Relaxed structures from a DFT study of these cases:
- bulk wurtzite AlN; stress-free
- bulk fluorite-type CoSi2; stress-free
- a shorted capacitor of wurtzite AlN (0001) between Co-ended CoSi2(001) electrodes; 8 cation planes thick, fluorite-type CoSi2 strained to fit the film, abrupt single-domain model

They can include metastable forms, forms that only their symmetry keeps from distorting, and reference structures, such as a clean host or a free molecule. Many lattices were held, and may come from another functional. Learned potentials proposed many of the starting structures, and made any amorphous part.

A periodic stack of film and electrode (40 Al, 12 Co, 40 N and 18 Si atoms), relaxed in r2SCAN+rVV10 with its third lattice vector free:
110
Lattice="0 5.3705 0 -7.7517 2.6853 0 1.5299 0.9265 29.0045" pbc="T T T"
N -4.826 2.432 1.801
N -1.729 2.486 1.836
N -6.385 5.136 1.833
N -3.267 5.137 1.834
N -0.171 5.17 1.838
Al -6.361 3.348 2.394
Al -3.291 3.349 2.394
Al -0.172 3.37 2.394
Al -4.826 6.028 2.386
Al -1.728 6.056 2.394
N -6.371 3.354 4.305
N -3.283 3.354 4.305
N -0.176 3.361 4.305
N -4.827 6.039 4.301
N -1.727 6.047 4.305
Al -4.827 2.456 4.877
Al -1.727 2.466 4.872
Al -6.377 5.146 4.869
Al -3.277 5.146 4.87
Al -0.175 5.151 4.871
N -4.828 2.461 6.785
N -1.727 2.464 6.782
N -6.379 5.147 6.779
N -3.278 5.147 6.781
N -0.177 5.149 6.78
Al -6.38 3.359 7.349
Al -0.176 3.359 7.348
Al -4.829 6.041 7.35
Al -1.727 6.043 7.348
Al -3.278 3.357 7.35
N -6.38 3.36 9.257
N -3.278 3.359 9.261
N -0.175 3.36 9.257
N -4.83 6.043 9.259
N -1.726 6.044 9.258
Al -4.831 2.464 9.823
Al -1.724 2.464 9.823
Al -6.38 5.148 9.828
Al -0.176 5.149 9.827
Al -3.278 5.152 9.824
N -4.835 2.466 11.731
N -1.722 2.467 11.731
N -6.381 5.148 11.74
N -0.176 5.148 11.739
N -3.278 5.156 11.733
Al -6.381 3.36 12.313
Al -3.279 3.36 12.283
Al -0.175 3.361 12.313
Al -4.832 6.048 12.301
Al -1.724 6.048 12.301
N -6.384 3.361 14.232
N -3.279 3.36 14.177
N -0.172 3.361 14.231
N -4.835 6.051 14.21
N -1.723 6.051 14.21
Al -3.279 5.141 14.746
Al -4.815 2.476 14.779
Al -1.742 2.478 14.777
Al -6.372 5.15 14.796
Al -0.185 5.151 14.796
N -3.279 5.152 16.627
N -1.761 2.494 16.676
N -6.357 5.144 16.722
N -0.199 5.144 16.721
N -4.794 7.862 16.678
Al -4.741 6.102 17.219
Al -1.817 6.103 17.212
Al -6.358 3.302 17.29
Al -0.197 3.302 17.29
Al -3.277 3.434 17.41
Co -6.01 5.05 18.805
Co -0.549 5.059 18.8
Si -1.989 3.751 19.942
Si -4.575 3.75 19.953
Si -4.608 6.289 20.005
Si -1.953 6.289 20.004
Si 0.617 1.006 20.173
Si 0.573 3.696 20.171
Co -3.282 2.324 21.423
Co -0.793 2.344 21.402
Co -3.279 5.008 21.401
Co -5.769 7.712 21.409
Si 0.593 0.995 22.753
Si 0.596 3.678 22.766
Si -4.62 3.759 22.83
Si -1.938 3.758 22.826
Si -4.621 6.28 22.813
Si -1.934 6.281 22.814
Co -3.279 7.706 23.985
Co -5.91 5.019 24.145
Co -0.65 5.022 24.147
Si -4.555 6.372 25.408
Si -2.007 6.37 25.405
Si 0.569 3.647 25.497
Si -4.544 3.683 25.461
Si -2.013 3.68 25.466
Si 0.625 6.332 25.501
Co -0.736 2.246 26.736
Co -5.824 7.626 26.738
Co -3.28 5.136 26.834
N -4.796 4.264 28.322
N -1.795 4.268 28.324
N -3.296 6.845 28.343
N -0.203 1.664 28.438
N 1.366 4.349 28.435
Al -3.295 3.285 28.861
Al -0.209 3.48 28.942
Al -4.852 6.041 28.924
Al -1.739 6.045 28.926
Al 1.371 6.162 28.944
